Relaxed structures from a DFT study of these cases:
- the reaction Hf(Me2amd)* + Cl* + H(Me2amd)(g) → Hf(Me2amd)2* + HCl(g) (Me2amd = N,N'-dimethylacetamidinate) at a top Hf atom (originally bonded to 4 O and 3 Cl) on chlorinated monoclinic HfO2(-111), with 9.2 Cl per nm²
- the reaction Hf(Me2amd)2* + 2 Cl* → Hf vacancy + HfCl2(Me2amd)2(g) (Me2amd = N,N'-dimethylacetamidinate) at a top Hf atom (originally bonded to 4 O and 3 Cl) on chlorinated monoclinic HfO2(-111), with 9.2 Cl per nm²
- the reaction Hf* + 4 Cl* → Hf vacancy + HfCl4(g) at a top Hf atom (originally bonded to 4 O and 3 Cl) on chlorinated monoclinic HfO2(-111), with 9.2 Cl per nm²
- the reaction Hf* + 4 Cl* + 2 H(Me2amd)(g) → Hf vacancy + HfCl2(Me2amd)2(g) + 2 HCl(g) (Me2amd = N,N'-dimethylacetamidinate) at a top Hf atom (originally bonded to 4 O and 3 Cl) on chlorinated monoclinic HfO2(-111), with 9.2 Cl per nm²
- a top Hf atom (originally bonded to 4 O and 3 Cl) carrying 1 Me2amd (the surface has 1 Cl fewer; Me2amd = N,N'-dimethylacetamidinate) on chlorinated monoclinic HfO2(-111), with 9.2 Cl per nm²
- a top Hf atom (originally bonded to 4 O and 3 Cl) carrying 2 Me2amd (the surface has 2 Cl fewer; Me2amd = N,N'-dimethylacetamidinate) on chlorinated monoclinic HfO2(-111), with 9.2 Cl per nm²

They can include metastable forms and reference structures, such as a clean host or a free molecule. Learned potentials proposed many of the starting structures, and made any amorphous part.

A slab (C8Cl22H18Hf36N4O60), relaxed in r2SCAN+rVV10 with the first 42 atoms held:
148
Lattice="11.8704 0 0 -4.9449 11.0328 0 0 0 30" pbc="T T F"
Cl 4.511 2.11 6
Cl -1.092 5.788 6.001
Cl 5.171 9.465 6
Cl -0.351 2.509 6.469
Cl 5.913 6.187 6.468
Cl 0.31 9.863 6.469
Cl 7.944 3.608 6.684
Cl 2.34 7.286 6.684
Cl -3.265 10.963 6.684
Cl 7.888 0.628 6.99
Cl 2.283 4.305 6.99
Cl -3.322 7.982 6.99
O 10.39 0.469 8.192
Hf 9.594 2.335 8.177
O 4.785 4.146 8.191
Hf 3.989 6.012 8.177
O -0.821 7.824 8.192
Hf -1.616 9.69 8.177
Hf 3.752 2.41 8.281
Hf -1.853 6.087 8.281
Hf 4.413 9.765 8.281
O 4.139 0.48 8.472
O -1.466 4.158 8.473
O 4.799 7.835 8.473
Hf 6.124 0.074 8.667
Hf 0.519 3.752 8.666
Hf 6.784 7.429 8.666
O 1.78 2.051 8.759
O 8.045 5.729 8.76
O 2.44 9.406 8.759
Hf 0.452 0.42 8.874
Hf 6.717 4.098 8.874
Hf 1.112 7.775 8.874
O 5.896 2.092 9.122
O 0.29 5.77 9.121
O 6.556 9.447 9.121
O -0.585 2.196 9.509
O 5.681 5.873 9.509
O 0.076 9.551 9.509
O 8.383 2.891 9.671
O 2.777 6.569 9.671
O -2.828 10.246 9.671
O 3.767 2.916 10.349
O -1.871 6.6 10.415
O 4.449 10.296 10.422
O 6.633 0.182 10.734
O 0.994 3.866 10.724
O 7.283 7.558 10.764
O 0.231 0.271 10.996
O 6.49 3.967 10.971
O 0.891 7.657 10.994
Hf 5.48 1.994 11.223
Hf -0.203 5.714 11.278
Hf 6.099 9.378 11.318
O 4.842 7.766 11.389
O 4.216 0.404 11.493
O -1.424 4.086 11.498
Hf -0.274 2.288 11.6
Hf 5.987 5.971 11.559
Hf 8.506 3.486 11.73
Hf 2.92 7.204 11.709
Hf 0.403 9.651 11.652
Hf -2.67 10.818 11.676
O -1.548 9.043 11.83
O 9.683 1.689 11.886
Hf 2.785 3.772 11.892
O 4.054 5.377 11.851
Hf 8.414 0.069 12.001
Hf -2.793 7.416 12.043
O 1.778 1.823 12.274
O 2.46 9.215 12.293
O 7.946 5.521 12.359
O 7.238 1.922 12.469
O 1.583 5.598 12.456
O -3.951 9.278 12.574
O 4.488 2.856 12.768
O -1.095 6.546 12.926
O 5.159 10.144 12.976
O -0.11 2.807 13.591
O 0.524 10.032 13.662
O 8.833 3.586 13.835
O 3.036 7.292 13.778
O -2.337 11.011 13.79
Cl 5.785 6.753 13.926
O 2.523 3.75 14.019
O 8.048 0.001 14.161
O -3.202 7.332 14.213
Hf 1.525 1.702 14.409
O 6.448 3.842 14.538
Hf 1.914 5.724 14.499
Hf 2.222 9.029 14.513
O 0.209 0.127 14.619
Hf 7.814 5.378 14.61
Hf 7.606 2.012 14.672
Hf 4.543 3.168 14.702
Hf -3.421 9.386 14.653
O 5.646 1.426 14.811
O -1.463 8.963 14.911
Hf -1.268 3.535 15.037
O 0.121 5.124 15.029
Hf 5.113 10.724 15.002
O 9.701 1.656 15.123
Hf -1.095 6.94 15.072
O 0.924 7.509 15.065
Hf -0.664 10.923 15.111
O 3.294 1.758 15.437
O -2.261 5.233 15.483
O 3.801 9.169 15.855
Cl 3.791 5.213 16.146
Cl 6.578 8.738 16.123
Cl 0.467 2.619 16.626
Cl 0.99 10.108 16.715
Cl 7.075 5.739 16.862
Cl -2.63 10.583 16.852
Cl 7.538 2.413 17.056
Cl -1.571 7.311 17.446
Cl 10.056 0.174 17.556
H 1.89 5.876 17.677
Hf 4.302 8.8 17.9
H 0.533 6.728 18.39
N 2.357 7.783 18.4
C 1.603 6.548 18.48
H 3.765 5.351 18.84
H 5.473 4.946 18.876
N 5.014 7.009 18.936
H -4.702 10.684 19.049
N 6.128 8.889 19.139
H -3.664 9.263 19.141
C 2.047 8.76 19.23
N 2.965 9.742 19.232
C 4.718 5.633 19.27
H 1.786 6.019 19.424
C 6.11 7.596 19.421
H -0.059 8.748 19.4
H 6.807 0.486 19.516
H 8.093 6.89 19.502
C 7.269 9.7 19.498
H 8.549 0.62 19.708
C 2.751 11.007 19.899
C 7.211 6.905 20.15
C 0.811 8.772 20.063
H 4.647 5.494 20.355
H 6.958 5.88 20.404
H 7.337 9.826 20.585
H 0.763 7.872 20.68
H 0.757 9.649 20.7
H 2.652 10.881 20.982
H 7.475 7.456 21.053

A molecule (C8Cl2H18HfN4), relaxed in r2SCAN+rVV10:
33
C8Cl2H18HfN4
Hf 0.302 0.646 0.997
Cl -0.667 0.533 3.186
Cl 1.942 2.351 1.38
N 1.147 -1.352 1.235
C 1.28 -2.445 2.166
C 1.837 -1.294 0.093
C 2.872 -2.301 -0.288
N 1.515 -0.224 -0.621
C 2.235 0.187 -1.8
H 0.7 -2.21 3.057
H 0.901 -3.387 1.754
H 2.319 -2.606 2.473
H 3.745 -2.191 0.36
H 3.19 -2.183 -1.32
H 2.489 -3.311 -0.14
H 2.174 -0.557 -2.602
H 1.791 1.109 -2.172
H 3.293 0.388 -1.596
N -1.573 -0.065 0.082
C -2.549 -1.108 0.279
C -1.889 1.143 -0.363
C -3.239 1.542 -0.862
N -0.862 1.992 -0.261
C -0.944 3.365 -0.696
H -2.045 -1.977 0.699
H -3.015 -1.419 -0.662
H -3.34 -0.815 0.977
H -3.768 2.089 -0.076
H -3.151 2.209 -1.718
H -3.837 0.676 -1.135
H -1.793 3.895 -0.25
H -1.029 3.445 -1.786
H -0.033 3.876 -0.391

A molecule (C8Cl2H18HfN4), relaxed in r2SCAN+rVV10:
33
C8Cl2H18HfN4
Hf 0.13 0.124 -0.695
Cl 2.217 1.101 -1.344
Cl -1.523 -0.437 -2.334
N 1.036 -1.863 -1.173
C 1.655 -2.493 -2.311
C 1.509 -1.963 0.053
C 2.683 -2.794 0.454
N 0.86 -1.147 0.899
C 1.271 -0.976 2.272
H 1.018 -2.33 -3.18
H 1.764 -3.573 -2.177
H 2.642 -2.069 -2.532
H 2.583 -3.154 1.476
H 3.584 -2.176 0.405
H 2.819 -3.637 -0.219
H 1.064 -1.866 2.878
H 2.336 -0.739 2.368
H 0.71 -0.146 2.7
N -0.674 2.21 -0.757
C -0.887 3.228 -1.754
C -1.554 1.92 0.18
C -2.841 2.643 0.401
N -1.197 0.823 0.867
C -2.053 0.226 1.864
H -1.696 2.964 -2.446
H -1.116 4.201 -1.31
H 0.029 3.335 -2.334
H -3.126 2.631 1.452
H -2.784 3.67 0.049
H -3.631 2.138 -0.164
H -3.071 0.051 1.497
H -2.119 0.838 2.77
H -1.636 -0.74 2.145
